Relaxed point defects in LaSr2Cu4 (R-3m)

Each is one defect in a periodic cell, named by the atoms that it adds and removes. Nearby atoms may have rearranged, and its site needn't be the most stable one. Unless it was free, the lattice is the bulk crystal's, which may come from another functional.

One interstitial H atom (Cu12HLa3Sr6), relaxed in r2SCAN with the lattice free:
22
Lattice="12.848 2.4867 -11.5877 -19.2719 -6.2061 11.59 -25.6959 -2.4867 11.5877" pbc="T T T"
Sr 0.162 -0.038 -4.023
Cu -2.101 -1.21 -2.02
Cu -12.803 -2.468 1.907
Cu -8.529 -2.468 1.907
Cu -14.953 -1.22 1.912
Cu -10.666 -1.229 1.874
Cu -6.379 -1.22 1.912
Sr -14.954 -3.705 3.887
Sr -10.666 -3.7 4.022
Sr -21.494 -2.525 7.565
Sr -17.09 -2.312 7.567
Cu -25.677 -4.949 9.643
Cu -21.352 -4.949 9.643
Cu -17.09 -4.913 9.64
Cu -19.231 -3.697 9.568
Cu -23.514 -3.697 9.764
La -27.79 -6.181 11.543
La -19.238 -6.181 11.543
La -23.514 -6.19 11.564
Cu -29.938 -4.942 13.495
Sr -32.074 -6.192 15.475
H -36.362 -6.183 18.139
